Relaxed point defects in Y2NiZn (Amm2)

Each is one defect in a periodic cell, named by the atoms that it adds and removes. Nearby atoms may have rearranged, and its site needn't be the most stable one. Unless it was free, the lattice is the bulk crystal's, which may come from another functional.

One interstitial H atom (HNi8Y16Zn8), relaxed in r2SCAN with the lattice free:
33
Lattice="-4.3613 -7.5271 -0.0138 -4.3283 0 10.6508 -17.3791 0 21.274" pbc="T T T"
Ni -4.347 -3.766 4.618
Zn -6.52 -3.771 6.033
Y -8.707 -5.648 6.732
Y -4.334 -1.882 6.767
H -7.677 -1.882 8.678
Y -6.51 -3.752 9.139
Y -6.51 -0.012 9.139
Ni -8.672 -1.882 9.941
Ni -8.676 -5.626 9.958
Zn -10.858 -5.665 11.359
Zn -6.496 -1.882 11.416
Y -8.691 -3.765 12.115
Y -8.691 0 12.115
Y -10.86 -5.651 14.451
Y -10.865 -1.882 14.468
Ni -13.036 -7.526 15.255
Ni -13.023 -3.767 15.257
Zn -15.209 -7.521 16.67
Zn -15.21 -3.766 16.676
Y -17.397 -5.644 17.369
Y -13.04 -1.882 17.379
Y -19.612 -7.498 19.759
Y -15.251 -3.794 19.772
Ni -17.365 -5.666 20.595
Ni -17.368 -1.882 20.594
Zn -19.548 -5.627 21.996
Zn -15.149 -1.882 21.975
Y -17.352 -3.753 22.725
Y -17.352 -0.012 22.725
Y -19.55 -5.64 25.088
Y -19.55 -1.882 25.1
Ni -21.713 -7.524 25.894
Zn -23.9 -7.526 27.313
